Relaxed structures from a DFT study of an O vacancy in amorphous In-Ga oxide (In:Ga = 2:1)

They can include metastable forms and reference structures, such as a clean host or a free molecule. Learned potentials proposed many of the starting structures, and made any amorphous part.

A periodic cell (Ga24In48O107, charge +2), relaxed in r2SCAN:
179
Lattice="13.1881 0 0 0 13.1881 0 0 0 13.1881" pbc="T T T"
O 12.034 10.487 0.226
In 2.336 0.689 0.294
In 8.347 1.004 0.26
O 7.56 7.365 0.293
O 10.565 8.162 0.54
In 0.872 11.011 0.453
O 2.876 11.835 0.453
O 10.372 12.95 0.514
O 2.415 6.997 0.608
Ga 4.483 11.055 0.831
In 12.169 0.89 0.9
O 3.771 3.708 0.94
Ga 8.818 8.533 0.916
O 8.255 10.292 0.893
Ga 0.608 7.021 0.953
In 10.126 4.008 1.121
O 11.932 3.008 1.248
O 6.396 1.986 1.328
Ga 0.295 3.952 1.382
O 7.556 4.848 1.538
O 0.428 8.793 1.529
Ga 11.756 9.252 1.597
O 0.919 1.179 1.772
O 9.026 2.406 1.847
O 5.661 8.489 1.785
O 12.883 5.753 1.909
O 7.795 12.997 1.916
O 3.683 0.88 2.141
In 9.513 11.898 2.207
In 3.626 7.691 2.253
Ga 7.103 3.297 2.438
In 6.807 6.685 2.39
In 5.777 0.287 2.502
O 5.258 11.366 2.475
O 4.762 6.038 2.575
O 3.097 9.649 2.646
O 0.716 11.416 2.585
O 10.059 5.329 2.743
O 8.327 8.254 2.729
O 1.432 3.79 2.767
In 6.864 9.991 2.803
O 10.945 10.463 2.838
In 3.373 2.92 2.897
O 11.017 0.21 3.027
O 11.615 8.038 3.134
In 1.94 13.173 3.229
Ga 11.559 6.208 3.27
O 5.426 3.472 3.453
In 1.141 9.387 3.509
In 9.696 1.732 3.716
O 1.967 7.329 3.77
O 8.498 10.779 3.856
In 9.873 8.814 4.039
In 12.196 11.921 4.002
In 1.383 5.313 4.141
Ga 3.97 10.406 4.091
O 7.954 3.092 4.154
Ga 5.014 5.264 4.287
O 6.976 5.864 4.293
O 5.757 0.65 4.531
O 3.201 11.992 4.534
O 2.573 1.593 4.602
O 3.233 4.465 4.582
In 8.927 5.017 4.591
O 5.602 9.744 4.633
O 10.602 3.387 4.659
O 12.596 5.591 4.675
O 0.566 12.987 4.903
O 9.969 6.831 5.045
O 13.158 10.219 5.035
O 8.903 0.45 5.194
In 6.218 2.558 5.284
O 4.657 6.865 5.375
O 2.672 9.628 5.377
In 4.078 0.252 5.749
In 2.807 7.59 5.822
In 8.958 11.553 5.76
Ga 1.184 1.3 5.902
O 11.042 11.86 5.871
O 5.441 4.397 6.085
O 9.774 9.417 6.054
Ga 11.345 3.041 6.24
Ga 6.254 9.607 6.319
In 1.513 11.277 6.256
O 1.601 5.9 6.482
O 12.463 1.566 6.551
In 3.357 3.78 6.574
In 12.66 6.307 6.589
O 4.567 2.055 6.689
In 6.187 6.227 6.691
In 11.758 9.948 6.704
O 7.133 11.188 6.702
Ga 8.903 1.181 6.842
O 8.221 5.4 6.813
O 7.144 8.102 6.755
In 9.184 7.461 6.893
O 2.175 0.02 6.954
O 1.533 2.807 6.963
O 7.298 2.031 7.124
O 12.87 8.257 7.219
O 9.896 2.641 7.314
O 12.136 4.266 7.406
O 4.801 12.59 7.619
In 11.678 13.077 7.649
O 12.971 11.435 7.709
O 10.895 6.693 7.936
O 3.027 7.777 7.885
O 9.514 12.937 7.88
In 8.27 3.77 8.141
O 5.346 9.755 8.141
O 2.314 10.722 8.288
Ga 6.234 11.572 8.325
In 5.649 1.595 8.412
In 0.124 2.707 8.5
O 3.411 4.445 8.581
Ga 3.478 9.362 8.637
In 2.105 6.101 8.675
O 10.941 9.557 8.724
O 5.704 6.484 8.777
Ga 11.349 5.133 8.934
In 2.973 12.769 8.882
Ga 12.039 7.96 8.997
O 8.595 8.064 9.01
O 13.125 6.107 9.162
O 12.066 1.216 9.308
O 6.593 3.383 9.435
O 9.532 4.849 9.436
In 6.495 8.277 9.388
O 7.901 10.898 9.383
O 3.887 1.464 9.525
O 6.492 13.11 9.484
Ga 9.369 9.712 9.621
In 0.378 10.859 9.696
O 8.857 1.917 9.803
In 8.581 12.973 9.764
Ga 3.136 3.105 9.919
O 0.16 8.827 9.946
Ga 9.129 6.563 10.029
O 1.204 12.804 10.002
O 1.328 3.2 10.114
O 11.92 3.971 10.263
In 5.61 5.188 10.438
O 3.416 8.842 10.399
O 4.042 11.687 10.447
O 10.792 7.179 10.588
O 11.864 11.926 10.571
In 10.649 2.425 10.817
O 2.116 6.135 10.863
O 7.543 6.347 10.863
Ga 12.944 0.254 10.983
Ga 7.606 2.705 11.029
In 0.395 4.871 11.142
O 6.429 9.215 11.214
O 4.072 3.917 11.264
In 1.504 8.074 11.312
In 5.196 13.153 11.362
O 9.446 9.889 11.455
Ga 3.382 10.35 11.507
O 1.534 10.131 11.813
O 8.701 12.566 11.775
O 6.676 1.359 11.905
O 11.989 1.478 11.998
O 6.656 4.015 12.008
In 7.54 10.784 12.064
O 4.921 6.303 12.183
In 10.678 11.465 12.196
O 3.849 1.239 12.284
O 9.125 2.769 12.313
O 12.985 6.931 12.425
Ga 11.111 6.985 12.393
In 7.935 5.45 12.732
In 3.182 5.228 12.818
O 10.075 5.48 12.784
In 5.62 8.108 12.774
O 0.479 12.937 12.758
In 5.154 2.747 12.948
O 5.829 11.796 12.86
O 1.143 4.378 12.991
O 4.116 9.55 13.012

A periodic cell (Ga24In48O107, charge +2), relaxed in HSE06:
179
Lattice="13.1881 0 0 0 13.1881 0 0 0 13.1881" pbc="T T T"
O 12.045 10.486 0.226
In 2.367 0.665 0.298
In 8.367 1.015 0.267
O 7.554 7.343 0.311
In 0.869 11.026 0.448
O 2.889 11.82 0.441
O 10.551 8.175 0.524
O 10.422 12.948 0.518
O 2.424 6.967 0.653
In 12.208 0.901 0.844
Ga 4.51 11.061 0.806
O 3.788 3.714 0.932
Ga 0.615 7.03 0.949
Ga 8.806 8.519 0.925
O 8.242 10.272 0.887
In 10.159 3.987 1.144
O 11.972 3.007 1.213
O 6.395 1.99 1.345
Ga 0.316 3.977 1.37
O 7.54 4.849 1.556
O 0.415 8.784 1.558
Ga 11.748 9.252 1.594
O 0.931 1.145 1.754
O 5.658 8.477 1.787
O 9.057 2.397 1.855
O 12.891 5.758 1.905
O 7.808 12.999 1.893
O 3.686 0.883 2.145
In 9.522 11.905 2.204
In 3.624 7.686 2.266
In 6.793 6.68 2.4
O 5.287 11.375 2.441
In 5.789 0.287 2.506
Ga 7.074 3.311 2.452
O 4.758 6.052 2.614
O 0.725 11.415 2.578
O 8.31 8.252 2.734
O 3.106 9.632 2.677
O 1.449 3.809 2.757
O 10.079 5.294 2.76
In 6.856 9.987 2.794
O 10.938 10.457 2.833
In 3.376 2.923 2.889
O 10.964 0.175 3.079
O 11.571 8.023 3.116
In 1.944 13.169 3.23
Ga 11.565 6.199 3.266
O 5.404 3.472 3.469
In 1.147 9.398 3.504
In 9.674 1.72 3.734
O 1.968 7.335 3.792
O 8.486 10.784 3.834
In 9.858 8.795 4.031
In 12.19 11.915 4
O 7.936 3.087 4.148
In 1.387 5.321 4.144
Ga 3.96 10.393 4.122
Ga 5.01 5.265 4.312
O 6.973 5.849 4.288
O 5.75 0.662 4.525
O 3.217 11.997 4.524
O 2.568 1.583 4.594
O 3.22 4.466 4.6
In 8.913 5.01 4.584
O 5.604 9.758 4.641
O 10.569 3.367 4.686
O 12.606 5.606 4.676
O 0.565 12.975 4.894
O 9.932 6.819 5.045
O 13.159 10.224 5.025
O 8.883 0.454 5.226
In 6.215 2.558 5.289
O 4.653 6.854 5.416
O 2.669 9.634 5.397
In 4.081 0.25 5.744
In 8.95 11.555 5.72
In 2.807 7.593 5.825
Ga 1.184 1.284 5.891
O 11.022 11.851 5.874
O 9.765 9.405 6.027
O 5.437 4.39 6.092
Ga 11.328 3.03 6.257
Ga 6.266 9.598 6.322
In 1.5 11.277 6.255
O 12.452 1.557 6.538
O 1.58 5.929 6.483
In 3.354 3.753 6.566
In 12.655 6.304 6.593
O 4.572 2.045 6.686
In 6.172 6.213 6.727
In 11.736 9.952 6.687
O 7.152 11.173 6.703
O 8.196 5.397 6.825
O 7.135 8.087 6.759
O 2.183 0.006 6.941
Ga 8.89 1.177 6.874
O 1.528 2.79 6.946
In 9.171 7.45 6.886
O 7.29 2.041 7.136
O 12.828 8.261 7.194
O 9.88 2.641 7.329
O 12.132 4.254 7.419
O 4.808 12.588 7.616
In 11.67 13.082 7.641
O 12.952 11.437 7.69
O 10.882 6.691 7.927
O 3.019 7.785 7.882
O 9.527 12.958 7.919
In 8.271 3.778 8.147
O 5.351 9.756 8.143
O 2.312 10.73 8.274
Ga 6.247 11.579 8.315
In 5.647 1.607 8.417
In 0.136 2.704 8.48
O 3.376 4.452 8.546
Ga 3.472 9.371 8.626
In 2.096 6.109 8.656
O 10.911 9.553 8.699
O 5.725 6.484 8.812
Ga 11.352 5.142 8.941
In 2.985 12.771 8.873
Ga 12.021 7.973 8.971
O 8.578 8.063 9.022
O 13.116 6.123 9.136
O 12.095 1.223 9.287
O 9.536 4.857 9.422
In 6.488 8.289 9.39
O 7.891 10.914 9.384
O 3.876 1.486 9.5
O 6.613 3.383 9.451
O 6.491 13.124 9.477
Ga 9.354 9.718 9.613
In 0.371 10.873 9.661
O 8.875 1.912 9.832
In 8.572 12.982 9.787
Ga 3.139 3.132 9.902
O 0.136 8.856 9.92
Ga 9.126 6.561 10.03
O 1.207 12.793 9.97
O 1.327 3.223 10.085
O 11.908 4.005 10.297
O 3.389 8.867 10.384
In 5.643 5.196 10.477
O 4.021 11.709 10.463
O 10.784 7.169 10.596
O 11.88 11.925 10.572
In 10.659 2.44 10.824
O 2.089 6.162 10.837
O 7.57 6.308 10.897
Ga 12.957 0.252 10.955
Ga 7.614 2.701 11.042
In 0.409 4.871 11.129
O 4.074 3.937 11.248
O 6.473 9.187 11.227
In 1.471 8.089 11.268
O 9.459 9.921 11.436
In 5.207 13.152 11.364
Ga 3.368 10.354 11.511
O 1.532 10.109 11.838
O 8.718 12.564 11.786
O 6.686 1.355 11.917
O 12.005 1.474 11.965
O 6.663 4.007 12.034
In 7.56 10.78 12.07
O 4.909 6.317 12.183
In 10.699 11.467 12.193
O 3.872 1.236 12.293
O 9.136 2.763 12.32
Ga 11.109 6.977 12.4
O 12.984 6.954 12.43
O 0.508 12.945 12.732
In 3.193 5.232 12.822
In 7.957 5.431 12.763
O 10.085 5.472 12.829
In 5.632 8.104 12.78
O 5.844 11.786 12.823
In 5.163 2.743 12.954
O 1.155 4.405 12.977
O 4.146 9.557 12.994

A periodic cell (Ga24In48O107, charge +2), relaxed in r2SCAN:
179
Lattice="13.1881 0 0 0 13.1881 0 0 0 13.1881" pbc="T T T"
In 8.367 1.026 0.24
O 11.956 10.497 0.231
In 2.332 0.654 0.282
O 7.553 7.368 0.319
In 0.782 11.003 0.377
O 10.378 12.976 0.532
O 10.543 8.134 0.588
O 2.423 6.966 0.664
In 12.168 0.913 0.858
O 3.749 3.683 0.912
Ga 0.591 7.005 0.902
Ga 8.806 8.569 0.916
O 8.181 10.296 0.855
O 2.657 11.842 0.932
In 10.089 4.021 1.133
O 11.911 3.031 1.205
Ga 3.981 10.654 1.212
O 6.397 1.992 1.293
Ga 0.275 3.97 1.346
O 7.575 4.847 1.54
O 0.409 8.774 1.477
Ga 11.736 9.254 1.598
O 0.883 1.128 1.758
O 7.724 12.941 1.792
O 9.021 2.391 1.858
O 5.615 8.455 1.861
O 12.941 5.763 1.984
O 3.666 0.905 2.099
In 9.474 11.924 2.213
O 5.262 11.348 2.333
In 5.717 0.256 2.41
Ga 7.094 3.288 2.419
In 6.85 6.686 2.431
In 3.598 7.563 2.359
O 4.811 5.963 2.524
O 0.567 11.308 2.611
O 1.398 3.733 2.733
O 10.073 5.351 2.75
O 8.318 8.294 2.734
O 3.145 9.607 2.66
In 6.841 10.035 2.783
O 10.866 10.44 2.824
In 3.343 2.889 2.874
O 10.939 0.181 3.076
In 1.903 13.059 3.145
O 11.677 8.074 3.182
Ga 11.556 6.241 3.313
O 5.407 3.462 3.427
In 1.027 9.341 3.501
In 9.682 1.742 3.743
O 1.933 7.328 3.783
O 8.455 10.824 3.879
In 12.14 11.895 4.02
O 7.944 3.109 4.136
In 1.325 5.288 4.059
In 9.874 8.839 4.051
Ga 3.925 10.324 4.236
Ga 4.99 5.229 4.256
O 6.982 5.86 4.317
O 5.729 0.658 4.446
O 2.526 1.549 4.523
O 3.187 4.479 4.535
O 3.178 11.95 4.488
In 8.944 5.014 4.602
O 10.593 3.401 4.671
O 12.591 5.591 4.713
O 5.617 9.809 4.667
O 0.542 12.96 4.862
O 9.985 6.847 5.022
O 13.114 10.193 5.076
O 8.872 0.465 5.215
In 6.197 2.558 5.235
O 4.628 6.894 5.273
O 2.603 9.577 5.375
In 4.032 0.288 5.643
Ga 1.149 1.3 5.836
In 8.945 11.578 5.792
In 2.78 7.542 5.853
O 11.035 11.855 5.909
O 5.406 4.428 6.05
O 9.778 9.427 6.073
Ga 11.341 3.042 6.25
Ga 6.325 9.656 6.343
In 1.446 11.283 6.251
O 12.452 1.562 6.52
O 1.629 5.859 6.541
O 4.515 2.102 6.604
In 3.311 3.851 6.56
In 6.209 6.259 6.586
In 12.685 6.29 6.633
O 7.186 8.105 6.67
O 8.244 5.414 6.784
In 11.753 9.943 6.77
O 7.168 11.215 6.831
O 2.14 0.032 6.891
Ga 8.894 1.203 6.858
O 1.523 2.806 6.916
In 9.214 7.466 6.893
O 7.297 2.102 7.064
O 12.886 8.243 7.234
O 9.892 2.661 7.325
O 12.125 4.264 7.431
O 4.783 12.676 7.493
In 11.709 13.075 7.668
O 12.979 11.421 7.771
O 3.039 7.792 7.903
O 9.541 12.966 7.886
O 10.901 6.7 7.957
In 8.262 3.803 8.125
O 5.368 9.726 8.081
O 2.333 10.745 8.225
In 5.625 1.662 8.303
Ga 6.065 11.624 8.389
In 0.153 2.74 8.486
O 3.429 4.468 8.589
Ga 3.504 9.41 8.579
In 2.113 6.135 8.734
O 5.728 6.445 8.707
O 10.966 9.526 8.784
In 2.979 12.78 8.779
Ga 11.317 5.139 8.953
Ga 12.123 7.959 9.047
O 8.562 8.098 9.013
O 13.125 6.105 9.169
O 6.565 0.054 9.334
O 12.117 1.245 9.296
O 6.581 3.398 9.407
O 9.491 4.877 9.45
In 6.459 8.226 9.383
O 3.908 1.472 9.513
O 7.888 10.905 9.545
Ga 9.382 9.712 9.655
In 8.594 12.999 9.741
O 8.873 1.958 9.797
In 0.483 10.848 9.807
Ga 3.12 3.118 9.906
O 0.343 8.771 9.906
Ga 9.111 6.597 10.034
O 4.475 11.628 9.969
O 1.278 12.854 9.979
O 1.322 3.323 10.091
O 11.895 4.029 10.312
O 3.669 8.958 10.35
In 5.589 5.176 10.395
O 10.772 7.194 10.606
O 11.904 11.937 10.555
In 10.645 2.471 10.832
Ga 12.971 0.285 10.93
O 2.147 6.275 10.907
O 7.506 6.418 10.863
Ga 7.602 2.718 11.003
In 5.202 0.074 11.149
In 0.36 5.027 11.157
O 6.248 9.208 11.227
O 4.063 3.901 11.259
In 1.843 8.307 11.334
Ga 4.564 10.305 11.341
O 9.466 9.869 11.5
O 1.503 10.267 11.759
O 8.751 12.617 11.76
O 6.672 1.369 11.875
O 11.962 1.456 11.969
O 6.639 4.025 11.975
In 7.588 10.813 11.985
O 4.904 6.292 12.158
In 10.684 11.525 12.17
O 3.858 1.161 12.27
O 9.105 2.789 12.32
O 5.666 11.587 12.346
O 12.906 6.826 12.443
Ga 11.066 6.97 12.414
In 7.898 5.453 12.718
O 0.5 12.964 12.697
In 3.167 5.218 12.809
O 10.014 5.479 12.788
In 5.136 2.725 12.927
In 5.605 8.026 12.91
O 1.137 4.393 12.966
O 4.047 9.484 12.985

A periodic cell (Ga24In48O107, charge +2), relaxed in HSE06:
179
Lattice="13.1881 0 0 0 13.1881 0 0 0 13.1881" pbc="T T T"
In 2.366 0.625 0.287
In 8.392 1.033 0.254
O 7.544 7.353 0.331
O 11.957 10.508 0.254
In 0.773 11.017 0.372
O 10.53 8.145 0.573
O 10.43 12.99 0.551
O 2.423 6.947 0.683
In 12.22 0.932 0.784
O 8.162 10.273 0.845
O 3.77 3.686 0.902
Ga 0.593 7.016 0.897
Ga 8.794 8.554 0.926
O 2.661 11.818 0.902
O 11.956 3.032 1.167
In 10.127 3.994 1.16
Ga 3.988 10.645 1.211
O 6.393 1.995 1.31
Ga 0.305 3.992 1.329
O 0.394 8.767 1.511
O 7.543 4.858 1.567
Ga 11.723 9.251 1.604
O 0.901 1.108 1.739
O 7.74 12.946 1.778
O 9.045 2.387 1.871
O 5.608 8.447 1.853
O 12.945 5.764 1.97
O 3.67 0.902 2.101
In 9.482 11.93 2.22
In 3.587 7.565 2.349
O 5.284 11.355 2.301
In 5.728 0.257 2.412
Ga 7.059 3.303 2.432
In 6.823 6.689 2.447
O 4.795 5.984 2.572
O 0.577 11.317 2.612
O 1.427 3.765 2.717
O 8.299 8.291 2.74
O 3.163 9.606 2.664
O 10.086 5.312 2.767
In 6.837 10.032 2.766
O 10.853 10.428 2.83
In 3.348 2.89 2.863
O 10.863 0.135 3.161
O 11.623 8.049 3.165
In 1.896 13.066 3.155
Ga 11.563 6.223 3.294
O 5.382 3.465 3.444
In 1.046 9.365 3.501
In 9.646 1.729 3.769
O 1.94 7.339 3.787
O 8.433 10.831 3.862
In 9.858 8.815 4.048
In 12.132 11.886 4.025
O 7.919 3.108 4.131
In 1.335 5.301 4.061
Ga 3.924 10.326 4.246
Ga 4.979 5.234 4.287
O 6.973 5.86 4.325
O 5.717 0.672 4.437
O 2.517 1.544 4.516
O 3.197 11.96 4.468
O 3.174 4.481 4.56
In 8.926 5.011 4.598
O 10.549 3.38 4.703
O 12.6 5.594 4.699
O 5.615 9.81 4.67
O 0.535 12.949 4.86
O 9.944 6.833 5.032
O 13.111 10.197 5.069
In 6.193 2.556 5.242
O 8.838 0.473 5.258
O 4.621 6.88 5.33
O 2.592 9.584 5.367
In 4.029 0.29 5.635
Ga 1.143 1.288 5.83
In 8.931 11.582 5.759
In 2.775 7.552 5.854
O 11.011 11.84 5.918
O 5.404 4.418 6.058
O 9.762 9.412 6.053
Ga 11.322 3.03 6.269
Ga 6.329 9.652 6.341
In 1.427 11.282 6.258
O 12.438 1.554 6.5
O 1.596 5.902 6.534
O 4.52 2.093 6.603
In 3.31 3.821 6.552
In 6.195 6.241 6.622
In 12.664 6.286 6.616
O 7.162 8.098 6.726
O 8.219 5.414 6.798
In 11.729 9.946 6.758
O 7.178 11.205 6.831
O 2.143 0.021 6.877
Ga 8.88 1.201 6.9
O 1.515 2.795 6.898
In 9.199 7.457 6.894
O 7.287 2.116 7.08
O 12.838 8.239 7.194
O 9.877 2.663 7.348
O 12.122 4.255 7.436
O 4.787 12.69 7.486
In 11.708 13.078 7.654
O 12.963 11.419 7.761
O 10.891 6.692 7.948
O 3.03 7.803 7.9
O 9.56 12.989 7.925
In 8.259 3.812 8.132
O 5.366 9.739 8.077
O 2.341 10.757 8.201
In 5.624 1.671 8.309
Ga 6.065 11.64 8.377
In 0.169 2.746 8.47
O 3.387 4.476 8.549
Ga 3.5 9.421 8.566
In 2.097 6.142 8.706
O 5.746 6.441 8.745
O 10.954 9.515 8.769
In 2.988 12.783 8.766
Ga 11.322 5.145 8.956
Ga 12.119 7.962 9.01
O 8.561 8.09 9.038
O 13.116 6.115 9.154
O 6.577 0.064 9.324
O 12.171 1.238 9.265
In 6.466 8.246 9.34
O 6.603 3.4 9.428
O 9.497 4.878 9.437
O 3.9 1.495 9.493
O 7.906 10.914 9.551
Ga 9.386 9.71 9.66
O 8.893 1.948 9.832
O 0.346 8.785 9.845
In 0.471 10.851 9.798
In 8.597 13 9.764
Ga 3.124 3.148 9.889
Ga 9.109 6.585 10.047
O 4.489 11.648 9.96
O 1.297 12.824 9.967
O 1.323 3.348 10.068
O 11.886 4.056 10.337
O 3.65 8.999 10.34
In 5.633 5.189 10.442
O 10.761 7.179 10.621
O 11.921 11.934 10.57
In 10.648 2.497 10.848
Ga 12.989 0.283 10.894
O 2.13 6.298 10.875
O 7.533 6.368 10.905
Ga 7.611 2.713 11.019
In 5.227 0.073 11.147
In 0.368 5.042 11.146
O 4.074 3.921 11.241
O 6.262 9.188 11.201
In 1.826 8.318 11.273
Ga 4.603 10.305 11.32
O 9.489 9.894 11.495
O 1.434 10.229 11.768
O 8.78 12.615 11.775
O 6.687 1.362 11.885
O 11.977 1.454 11.924
O 6.65 4.011 12.008
In 7.617 10.806 11.977
O 4.896 6.302 12.17
In 10.704 11.535 12.182
O 3.886 1.146 12.277
O 9.117 2.782 12.334
O 5.712 11.582 12.297
O 12.898 6.82 12.45
Ga 11.059 6.955 12.424
O 0.529 12.979 12.675
In 3.178 5.218 12.808
In 7.916 5.432 12.76
O 10.02 5.464 12.84
In 5.145 2.716 12.928
O 1.157 4.41 12.945
In 5.62 8.028 12.9
O 4.093 9.503 12.971

A periodic cell (Ga24In48O107, charge +2), relaxed in r2SCAN:
179
Lattice="13.1881 0 0 0 13.1881 0 0 0 13.1881" pbc="T T T"
In 2.498 0.692 0.152
In 8.241 0.991 0.262
O 2.55 11.728 0.333
O 7.479 7.36 0.409
O 10.057 12.814 0.354
O 11.855 10.6 0.464
O 2.38 6.995 0.589
O 10.529 8.165 0.633
In 0.525 11.409 0.614
O 3.803 3.639 0.945
Ga 3.987 10.719 0.939
O 11.904 3.122 0.988
Ga 0.555 7.001 1.002
Ga 8.789 8.516 1.008
O 8.126 10.236 0.951
In 11.636 1.019 1.051
In 9.973 4.021 1.073
O 0.584 0.373 1.256
O 6.417 2.011 1.349
Ga 0.252 4.005 1.309
O 7.592 4.781 1.42
O 0.373 8.763 1.539
O 9.503 2.075 1.703
Ga 11.719 9.226 1.704
O 5.54 8.524 1.781
O 7.626 12.895 1.872
O 3.464 0.843 2.067
O 13.042 5.73 2.139
In 9.397 11.819 2.158
In 3.556 7.64 2.318
In 5.645 0.244 2.403
Ga 6.857 3.435 2.433
In 6.813 6.677 2.393
O 5.065 11.351 2.379
O 4.76 6.017 2.506
O 3.073 9.672 2.528
O 1.272 3.515 2.729
O 10.097 5.238 2.774
O 8.263 8.265 2.8
In 6.763 10.062 2.808
O 0.618 11.278 2.765
In 3.289 2.889 2.915
O 10.839 10.434 2.932
O 10.947 0.105 2.98
O 11.629 8.053 3.242
In 1.781 13.125 3.177
O 5.291 3.49 3.454
Ga 11.429 6.244 3.528
In 1.064 9.309 3.559
In 9.632 1.697 3.727
O 1.942 7.281 3.776
O 8.423 10.786 3.93
O 7.902 3.052 3.962
In 1.236 5.234 3.98
In 9.815 8.866 4.108
Ga 3.908 10.405 4.073
In 12.091 11.855 4.115
O 6.942 5.736 4.192
Ga 4.922 5.291 4.273
O 5.632 0.712 4.404
O 2.499 1.545 4.508
O 3.112 4.508 4.531
O 3.075 11.964 4.52
In 8.892 4.951 4.579
O 5.567 9.848 4.644
O 10.54 3.313 4.755
O 12.6 5.631 4.843
O 0.423 13.103 4.823
O 9.975 6.79 4.941
O 8.848 0.469 5.184
In 6.165 2.579 5.239
O 13.144 10.185 5.171
O 4.645 6.919 5.297
O 2.622 9.533 5.272
In 4.019 0.286 5.674
Ga 1.137 1.302 5.888
In 2.774 7.51 5.881
In 8.968 11.594 5.851
O 5.402 4.461 6.008
O 11.047 11.825 6
O 9.906 9.371 6.14
In 1.516 11.275 6.23
Ga 11.327 3.014 6.34
Ga 6.321 9.632 6.316
O 7.25 8.084 6.485
O 4.507 2.11 6.633
In 3.336 3.9 6.639
O 12.428 1.536 6.725
O 8.232 5.412 6.697
O 1.675 5.814 6.652
In 6.169 6.287 6.675
Ga 8.825 1.252 6.824
In 12.779 6.308 6.792
O 7.195 11.167 6.827
O 2.159 0.022 6.884
O 1.531 2.843 6.864
In 9.26 7.423 6.869
In 11.841 9.884 6.896
O 7.266 2.191 7.018
O 9.863 2.664 7.399
O 12.146 4.232 7.518
O 13.09 8.268 7.496
O 4.868 12.623 7.471
O 13.002 11.47 7.83
O 9.403 13.001 7.792
O 10.948 6.638 7.902
O 3.094 7.716 7.938
In 11.576 13.028 7.882
In 8.292 3.893 8.111
O 5.42 9.657 8.074
O 2.424 10.707 8.135
In 5.604 1.734 8.377
Ga 6.195 11.61 8.445
In 0.211 2.737 8.484
O 3.833 4.735 8.529
Ga 3.582 9.346 8.502
In 2.21 5.989 8.819
O 6.048 6.54 8.785
In 3.179 12.735 8.758
O 8.842 8.296 8.877
Ga 11.312 5.129 9.01
O 11.295 9.542 9
O 6.667 0.141 9.284
O 13.148 6.162 9.282
Ga 12.389 7.998 9.338
O 6.65 3.403 9.357
In 6.791 8.371 9.435
O 12.357 1.175 9.486
O 3.848 1.443 9.519
O 9.467 5.013 9.485
O 7.768 10.75 9.573
Ga 9.635 10.045 9.698
In 0.632 10.839 9.687
O 1.493 3.688 9.808
In 8.661 12.997 9.826
O 9.029 1.939 9.926
O 1.508 12.698 9.924
Ga 9.307 6.828 9.96
O 4.785 11.65 10.026
O 10.457 11.93 9.977
In 5.301 5.053 10.13
O 3.438 9.222 10.328
O 11.908 3.987 10.379
O 0.539 8.902 10.445
Ga 2.781 2.527 10.577
O 10.99 7.225 10.627
Ga 0.207 0.435 10.991
In 10.799 2.35 11.009
Ga 7.752 2.88 10.976
O 2.199 6.224 10.962
O 7.815 6.956 10.956
In 0.365 5.053 11.187
O 3.968 3.743 11.329
O 6.164 9.209 11.299
Ga 4.558 10.301 11.322
In 5.679 13.107 11.345
In 2.179 8.174 11.643
O 9.553 9.919 11.577
O 13.057 11.805 11.62
O 1.563 1.584 11.68
O 6.659 4.247 11.758
O 7.847 12.62 11.808
O 6.756 1.654 11.899
O 4.809 6.292 12.005
In 10.944 11.575 12.03
O 11.896 0.994 12.099
In 7.617 10.611 12.075
O 4.273 0.992 12.403
O 9.183 2.881 12.375
Ga 11.076 7.004 12.461
In 7.919 5.606 12.552
O 12.886 6.746 12.566
O 5.35 11.327 12.716
In 3.178 5.159 12.823
O 9.989 5.566 12.812
In 5.245 2.806 12.876
In 5.529 7.959 12.889
O 3.728 9.255 12.862
O 1.18 4.388 12.972
